Relaxed structures from a DFT study of these cases:
- H2 adsorbed on Co(0001), with a full layer of H in fcc hollows
- the reaction H2 → H* + H* on Co(0001), with a full layer of H in fcc hollows

They can include metastable forms and reference structures, such as a clean host or a free molecule. Learned potentials proposed many of the starting structures, and made any amorphous part.

A slab (Co64H18, net moment 113.7 μB), relaxed in r2SCAN+rVV10 with the first 32 atoms held:
82
Lattice="9.8533 0 0 -4.9267 8.5332 0 0 0 22.5" pbc="T T F"
Co 0 1.422 6
Co 2.463 1.422 6
Co 4.927 1.422 6
Co 7.39 1.422 6
Co -1.232 3.556 6
Co 1.232 3.556 6
Co 3.695 3.556 6
Co 6.158 3.556 6
Co -2.463 5.689 6
Co 0 5.689 6
Co 2.463 5.689 6
Co 4.927 5.689 6
Co -3.695 7.822 6
Co -1.232 7.822 6
Co 1.232 7.822 6
Co 3.695 7.822 6
Co 1.232 0.711 8.001
Co 3.695 0.711 8.001
Co 6.158 0.711 8.001
Co 8.622 0.711 8.001
Co 0 2.844 8.001
Co 2.463 2.844 8.001
Co 4.927 2.844 8.001
Co 7.39 2.844 8.001
Co -1.232 4.978 8.001
Co 1.232 4.978 8.001
Co 3.695 4.978 8.001
Co 6.158 4.978 8.001
Co -2.463 7.111 8.001
Co 0 7.111 8.001
Co 2.463 7.111 8.001
Co 4.927 7.111 8.001
Co -0.004 1.425 10.054
Co 2.459 1.424 10.055
Co 4.922 1.425 10.055
Co 7.385 1.425 10.056
Co -1.236 3.558 10.055
Co 1.228 3.558 10.056
Co 3.691 3.558 10.054
Co 6.154 3.559 10.056
Co -2.468 5.691 10.055
Co -0.004 5.691 10.056
Co 2.459 5.691 10.055
Co 4.922 5.691 10.056
Co -3.699 7.824 10.054
Co -1.236 7.824 10.055
Co 1.227 7.825 10.055
Co 3.691 7.825 10.055
Co 1.232 0.714 12.032
Co 3.692 0.711 12.033
Co 6.157 0.713 12.037
Co 8.617 0.713 12.033
Co -0.002 2.846 12.037
Co 2.459 2.846 12.032
Co 4.926 2.847 12.035
Co 7.387 2.844 12.034
Co -1.232 4.979 12.033
Co 1.228 4.979 12.034
Co 3.695 4.979 12.035
Co 6.154 4.98 12.035
Co -2.466 7.112 12.035
Co -0.002 7.112 12.033
Co 2.462 7.113 12.036
Co 4.925 7.11 12.032
H 0.001 0 12.952
H 4.928 0.001 12.961
H -1.229 2.134 12.961
H 1.23 2.134 12.962
H 3.695 2.133 12.956
H 6.158 2.132 12.965
H -2.463 4.267 12.956
H 0 4.265 12.963
H 2.465 4.267 12.958
H 4.926 4.266 12.965
H -3.694 6.401 12.963
H -1.233 6.4 12.96
H 1.233 6.4 12.96
H 3.695 6.4 12.963
H -2.463 8.532 12.96
H 2.463 8.532 12.964
H 1.257 0.714 15.34
H 1.257 0.691 16.083

A slab (Co64H18, net moment 113.7 μB), relaxed in r2SCAN+rVV10 with the first 32 atoms held:
82
Lattice="9.8533 0 0 -4.9267 8.5332 0 0 0 22.5" pbc="T T F"
Co 0 1.422 6
Co 2.463 1.422 6
Co 4.927 1.422 6
Co 7.39 1.422 6
Co -1.232 3.556 6
Co 1.232 3.556 6
Co 3.695 3.556 6
Co 6.158 3.556 6
Co -2.463 5.689 6
Co 0 5.689 6
Co 2.463 5.689 6
Co 4.927 5.689 6
Co -3.695 7.822 6
Co -1.232 7.822 6
Co 1.232 7.822 6
Co 3.695 7.822 6
Co 1.232 0.711 8.001
Co 3.695 0.711 8.001
Co 6.158 0.711 8.001
Co 8.622 0.711 8.001
Co 0 2.844 8.001
Co 2.463 2.844 8.001
Co 4.927 2.844 8.001
Co 7.39 2.844 8.001
Co -1.232 4.978 8.001
Co 1.232 4.978 8.001
Co 3.695 4.978 8.001
Co 6.158 4.978 8.001
Co -2.463 7.111 8.001
Co 0 7.111 8.001
Co 2.463 7.111 8.001
Co 4.927 7.111 8.001
Co -0.006 1.426 10.055
Co 2.458 1.426 10.056
Co 4.92 1.426 10.055
Co 7.384 1.426 10.056
Co -1.237 3.56 10.055
Co 1.226 3.559 10.056
Co 3.689 3.56 10.054
Co 6.153 3.56 10.056
Co -2.469 5.693 10.055
Co -0.006 5.693 10.056
Co 2.457 5.693 10.055
Co 4.921 5.693 10.056
Co -3.701 7.826 10.055
Co -1.238 7.826 10.056
Co 1.226 7.826 10.055
Co 3.689 7.826 10.055
Co 1.23 0.715 12.033
Co 3.691 0.712 12.033
Co 6.156 0.714 12.035
Co 8.617 0.713 12.033
Co -0.002 2.847 12.036
Co 2.459 2.846 12.033
Co 4.925 2.847 12.034
Co 7.386 2.844 12.032
Co -1.233 4.98 12.033
Co 1.228 4.98 12.034
Co 3.693 4.98 12.035
Co 6.153 4.981 12.033
Co -2.467 7.113 12.037
Co -0.003 7.113 12.033
Co 2.461 7.113 12.035
Co 4.924 7.111 12.033
H 0 0 12.955
H 2.462 0 12.963
H 4.927 0.003 12.956
H 7.389 0 12.962
H -1.231 2.135 12.96
H 1.229 2.133 12.963
H 3.694 2.134 12.956
H 6.157 2.134 12.963
H -0.001 4.266 12.963
H 2.464 4.269 12.959
H 4.926 4.268 12.963
H 7.388 4.266 12.951
H -3.695 6.401 12.963
H -1.233 6.4 12.962
H 1.232 6.401 12.96
H 3.694 6.4 12.961
H -1.164 6.484 17.005
H -1.627 5.983 17.296

A slab (Co64H18, net moment 113.7 μB), relaxed in r2SCAN+rVV10 with the first 32 atoms held:
82
Lattice="9.8533 0 0 -4.9267 8.5332 0 0 0 22.5" pbc="T T F"
Co 0 1.422 6
Co 2.463 1.422 6
Co 4.927 1.422 6
Co 7.39 1.422 6
Co -1.232 3.556 6
Co 1.232 3.556 6
Co 3.695 3.556 6
Co 6.158 3.556 6
Co -2.463 5.689 6
Co 0 5.689 6
Co 2.463 5.689 6
Co 4.927 5.689 6
Co -3.695 7.822 6
Co -1.232 7.822 6
Co 1.232 7.822 6
Co 3.695 7.822 6
Co 1.232 0.711 8.001
Co 3.695 0.711 8.001
Co 6.158 0.711 8.001
Co 8.622 0.711 8.001
Co 0 2.844 8.001
Co 2.463 2.844 8.001
Co 4.927 2.844 8.001
Co 7.39 2.844 8.001
Co -1.232 4.978 8.001
Co 1.232 4.978 8.001
Co 3.695 4.978 8.001
Co 6.158 4.978 8.001
Co -2.463 7.111 8.001
Co 0 7.111 8.001
Co 2.463 7.111 8.001
Co 4.927 7.111 8.001
Co -0.004 1.425 10.055
Co 2.459 1.424 10.055
Co 4.922 1.425 10.055
Co 7.385 1.425 10.057
Co -1.236 3.558 10.055
Co 1.227 3.558 10.055
Co 3.691 3.558 10.054
Co 6.154 3.559 10.056
Co -2.468 5.691 10.055
Co -0.004 5.691 10.056
Co 2.459 5.691 10.055
Co 4.922 5.691 10.056
Co -3.699 7.824 10.055
Co -1.236 7.824 10.056
Co 1.227 7.825 10.056
Co 3.691 7.825 10.056
Co 1.232 0.713 12.033
Co 3.692 0.709 12.033
Co 6.157 0.713 12.038
Co 8.618 0.712 12.034
Co -0.002 2.846 12.036
Co 2.459 2.846 12.03
Co 4.927 2.847 12.034
Co 7.387 2.844 12.033
Co -1.232 4.979 12.033
Co 1.228 4.978 12.035
Co 3.694 4.979 12.036
Co 6.154 4.98 12.034
Co -2.466 7.113 12.036
Co -0.002 7.113 12.033
Co 2.462 7.112 12.036
Co 4.924 7.111 12.033
H 0.001 0 12.956
H 2.463 0 12.965
H 4.927 0.001 12.961
H -1.23 2.134 12.961
H 1.229 2.132 12.96
H 3.696 2.133 12.95
H 6.157 2.132 12.965
H -2.463 4.267 12.956
H 0 4.265 12.964
H 2.465 4.267 12.959
H 4.926 4.266 12.965
H -3.694 6.4 12.962
H -1.233 6.4 12.96
H 1.233 6.4 12.96
H 3.694 6.399 12.963
H 2.463 8.532 12.964
H 2.404 1.764 15.395
H 2.598 2.019 16.065

A slab (Co64H18, net moment 113.7 μB), relaxed in r2SCAN+rVV10 with the first 32 atoms held:
82
Lattice="9.8533 0 0 -4.9267 8.5332 0 0 0 22.5" pbc="T T F"
Co 0 1.422 6
Co 2.463 1.422 6
Co 4.927 1.422 6
Co 7.39 1.422 6
Co -1.232 3.556 6
Co 1.232 3.556 6
Co 3.695 3.556 6
Co 6.158 3.556 6
Co -2.463 5.689 6
Co 0 5.689 6
Co 2.463 5.689 6
Co 4.927 5.689 6
Co -3.695 7.822 6
Co -1.232 7.822 6
Co 1.232 7.822 6
Co 3.695 7.822 6
Co 1.232 0.711 8.001
Co 3.695 0.711 8.001
Co 6.158 0.711 8.001
Co 8.622 0.711 8.001
Co 0 2.844 8.001
Co 2.463 2.844 8.001
Co 4.927 2.844 8.001
Co 7.39 2.844 8.001
Co -1.232 4.978 8.001
Co 1.232 4.978 8.001
Co 3.695 4.978 8.001
Co 6.158 4.978 8.001
Co -2.463 7.111 8.001
Co 0 7.111 8.001
Co 2.463 7.111 8.001
Co 4.927 7.111 8.001
Co -0.005 1.425 10.055
Co 2.459 1.425 10.055
Co 4.922 1.425 10.055
Co 7.385 1.425 10.055
Co -1.236 3.559 10.055
Co 1.227 3.558 10.055
Co 3.691 3.559 10.055
Co 6.154 3.559 10.055
Co -2.468 5.692 10.056
Co -0.004 5.692 10.056
Co 2.459 5.692 10.056
Co 4.922 5.691 10.055
Co -3.7 7.825 10.055
Co -1.236 7.825 10.055
Co 1.227 7.825 10.056
Co 3.69 7.825 10.055
Co 1.23 0.713 12.031
Co 3.694 0.713 12.032
Co 6.156 0.712 12.035
Co 8.618 0.714 12.032
Co -0.003 2.846 12.035
Co 2.462 2.846 12.034
Co 4.924 2.846 12.034
Co 7.388 2.845 12.034
Co -1.233 4.98 12.034
Co 1.229 4.978 12.034
Co 3.692 4.98 12.034
Co 6.155 4.981 12.034
Co -2.466 7.112 12.035
Co -0.003 7.113 12.034
Co 2.462 7.113 12.034
Co 4.924 7.111 12.033
H 2.466 0 12.957
H 4.926 0.001 12.961
H 7.39 0 12.962
H -1.231 2.133 12.963
H 1.232 2.135 12.959
H 3.695 2.133 12.961
H 6.158 2.134 12.961
H -2.464 4.267 12.958
H 0 4.266 12.962
H 2.463 4.266 12.961
H 4.927 4.267 12.96
H -3.695 6.402 12.964
H -1.232 6.401 12.962
H 1.232 6.4 12.959
H 3.695 6.401 12.962
H 4.925 8.532 12.955
H 1.296 0.45 15.402
H 1.282 0.494 16.143

A slab (Co64H18, net moment 113.7 μB), relaxed in r2SCAN+rVV10 with the first 32 atoms held:
82
Lattice="9.8533 0 0 -4.9267 8.5332 0 0 0 22.5" pbc="T T F"
Co 0 1.422 6
Co 2.463 1.422 6
Co 4.927 1.422 6
Co 7.39 1.422 6
Co -1.232 3.556 6
Co 1.232 3.556 6
Co 3.695 3.556 6
Co 6.158 3.556 6
Co -2.463 5.689 6
Co 0 5.689 6
Co 2.463 5.689 6
Co 4.927 5.689 6
Co -3.695 7.822 6
Co -1.232 7.822 6
Co 1.232 7.822 6
Co 3.695 7.822 6
Co 1.232 0.711 8.001
Co 3.695 0.711 8.001
Co 6.158 0.711 8.001
Co 8.622 0.711 8.001
Co 0 2.844 8.001
Co 2.463 2.844 8.001
Co 4.927 2.844 8.001
Co 7.39 2.844 8.001
Co -1.232 4.978 8.001
Co 1.232 4.978 8.001
Co 3.695 4.978 8.001
Co 6.158 4.978 8.001
Co -2.463 7.111 8.001
Co 0 7.111 8.001
Co 2.463 7.111 8.001
Co 4.927 7.111 8.001
Co -0.004 1.425 10.055
Co 2.459 1.424 10.055
Co 4.922 1.425 10.054
Co 7.386 1.425 10.056
Co -1.236 3.558 10.055
Co 1.227 3.558 10.056
Co 3.691 3.558 10.054
Co 6.155 3.559 10.056
Co -2.468 5.691 10.055
Co -0.004 5.691 10.056
Co 2.459 5.691 10.055
Co 4.922 5.691 10.056
Co -3.699 7.824 10.055
Co -1.236 7.824 10.055
Co 1.227 7.825 10.055
Co 3.691 7.825 10.056
Co 1.233 0.714 12.034
Co 3.692 0.708 12.031
Co 6.157 0.713 12.038
Co 8.617 0.712 12.033
Co -0.001 2.846 12.038
Co 2.457 2.846 12.03
Co 4.928 2.848 12.032
Co 7.387 2.844 12.033
Co -1.232 4.979 12.033
Co 1.229 4.979 12.034
Co 3.695 4.978 12.036
Co 6.154 4.98 12.035
Co -2.466 7.113 12.036
Co -0.002 7.113 12.033
Co 2.462 7.113 12.036
Co 4.924 7.11 12.032
H 3.694 2.134 12.944
H 0.001 0 12.954
H 2.464 0 12.965
H 4.928 0.002 12.961
H -1.23 2.134 12.96
H 1.231 2.133 12.967
H 6.157 2.132 12.965
H -2.463 4.267 12.956
H 0 4.266 12.963
H 2.466 4.267 12.96
H 4.926 4.266 12.967
H -3.693 6.4 12.962
H -1.233 6.4 12.96
H 1.233 6.4 12.959
H 3.694 6.399 12.963
H 2.463 8.532 12.964
H 4.13 1.809 15.394
H 4.212 1.802 16.133

A slab (Co64H18, net moment 113.7 μB), relaxed in r2SCAN+rVV10 with the first 32 atoms held:
82
Lattice="9.8533 0 0 -4.9267 8.5332 0 0 0 22.5" pbc="T T F"
Co 0 1.422 6
Co 2.463 1.422 6
Co 4.927 1.422 6
Co 7.39 1.422 6
Co -1.232 3.556 6
Co 1.232 3.556 6
Co 3.695 3.556 6
Co 6.158 3.556 6
Co -2.463 5.689 6
Co 0 5.689 6
Co 2.463 5.689 6
Co 4.927 5.689 6
Co -3.695 7.822 6
Co -1.232 7.822 6
Co 1.232 7.822 6
Co 3.695 7.822 6
Co 1.232 0.711 8.001
Co 3.695 0.711 8.001
Co 6.158 0.711 8.001
Co 8.622 0.711 8.001
Co 0 2.844 8.001
Co 2.463 2.844 8.001
Co 4.927 2.844 8.001
Co 7.39 2.844 8.001
Co -1.232 4.978 8.001
Co 1.232 4.978 8.001
Co 3.695 4.978 8.001
Co 6.158 4.978 8.001
Co -2.463 7.111 8.001
Co 0 7.111 8.001
Co 2.463 7.111 8.001
Co 4.927 7.111 8.001
Co -0.006 1.426 10.055
Co 2.458 1.426 10.056
Co 4.921 1.426 10.055
Co 7.384 1.426 10.056
Co -1.237 3.559 10.055
Co 1.226 3.559 10.056
Co 3.689 3.559 10.055
Co 6.153 3.559 10.055
Co -2.469 5.692 10.054
Co -0.006 5.692 10.056
Co 2.458 5.693 10.055
Co 4.921 5.693 10.055
Co -3.701 7.826 10.055
Co -1.237 7.826 10.055
Co 1.226 7.826 10.056
Co 3.689 7.827 10.055
Co 1.23 0.714 12.036
Co 3.691 0.712 12.034
Co 6.155 0.714 12.036
Co 8.618 0.713 12.033
Co -0.003 2.847 12.035
Co 2.459 2.847 12.033
Co 4.925 2.848 12.035
Co 7.386 2.846 12.034
Co -1.234 4.98 12.034
Co 1.228 4.98 12.034
Co 3.693 4.98 12.036
Co 6.154 4.979 12.032
Co -2.466 7.115 12.032
Co -0.003 7.113 12.034
Co 2.461 7.113 12.035
Co 4.922 7.113 12.031
H 0.001 0.001 12.958
H 2.461 0.001 12.963
H 4.926 0.001 12.961
H 7.389 0 12.961
H -1.232 2.135 12.96
H 1.23 2.133 12.963
H 3.695 2.134 12.957
H 6.157 2.134 12.964
H -2.464 4.269 12.958
H -0.001 4.267 12.962
H 2.464 4.268 12.96
H 4.926 4.268 12.964
H -1.234 6.4 12.96
H 1.232 6.401 12.961
H 3.694 6.401 12.963
H 6.157 6.399 12.951
H -3.37 7.251 15.472
H -3.118 6.794 16.001

A slab (Co64H16, net moment 113.7 μB), relaxed in r2SCAN+rVV10 with the first 32 atoms held:
80
Lattice="9.8533 0 0 -4.9267 8.5332 0 0 0 22.5" pbc="T T F"
Co 0 1.422 6
Co 2.463 1.422 6
Co 4.927 1.422 6
Co 7.39 1.422 6
Co -1.232 3.556 6
Co 1.232 3.556 6
Co 3.695 3.556 6
Co 6.158 3.556 6
Co -2.463 5.689 6
Co 0 5.689 6
Co 2.463 5.689 6
Co 4.927 5.689 6
Co -3.695 7.822 6
Co -1.232 7.822 6
Co 1.232 7.822 6
Co 3.695 7.822 6
Co 1.232 0.711 8.001
Co 3.695 0.711 8.001
Co 6.158 0.711 8.001
Co 8.622 0.711 8.001
Co 0 2.844 8.001
Co 2.463 2.844 8.001
Co 4.927 2.844 8.001
Co 7.39 2.844 8.001
Co -1.232 4.978 8.001
Co 1.232 4.978 8.001
Co 3.695 4.978 8.001
Co 6.158 4.978 8.001
Co -2.463 7.111 8.001
Co 0 7.111 8.001
Co 2.463 7.111 8.001
Co 4.927 7.111 8.001
Co -0.005 1.425 10.055
Co 2.459 1.425 10.056
Co 4.922 1.426 10.055
Co 7.385 1.426 10.057
Co -1.236 3.559 10.055
Co 1.227 3.559 10.056
Co 3.69 3.559 10.055
Co 6.154 3.559 10.056
Co -2.468 5.692 10.055
Co -0.004 5.692 10.056
Co 2.459 5.692 10.055
Co 4.922 5.692 10.056
Co -3.7 7.825 10.055
Co -1.236 7.825 10.055
Co 1.227 7.826 10.055
Co 3.691 7.826 10.055
Co 1.232 0.715 12.033
Co 3.692 0.711 12.033
Co 6.157 0.713 12.037
Co 8.617 0.713 12.033
Co -0.001 2.846 12.036
Co 2.459 2.846 12.033
Co 4.926 2.848 12.034
Co 7.387 2.845 12.033
Co -1.232 4.979 12.032
Co 1.228 4.979 12.034
Co 3.694 4.979 12.035
Co 6.154 4.98 12.034
Co -2.466 7.113 12.036
Co -0.002 7.113 12.032
Co 2.462 7.113 12.035
Co 4.925 7.111 12.032
H 0 0.001 12.954
H 2.463 -0.001 12.963
H 4.928 0.001 12.96
H 7.39 0 12.964
H -1.23 2.135 12.96
H 1.23 2.134 12.964
H 3.695 2.134 12.955
H 6.158 2.133 12.964
H -2.464 4.268 12.956
H 0 4.266 12.963
H 2.465 4.268 12.958
H 4.926 4.267 12.964
H -3.694 6.401 12.962
H -1.233 6.401 12.959
H 1.233 6.4 12.959
H 3.694 6.4 12.962
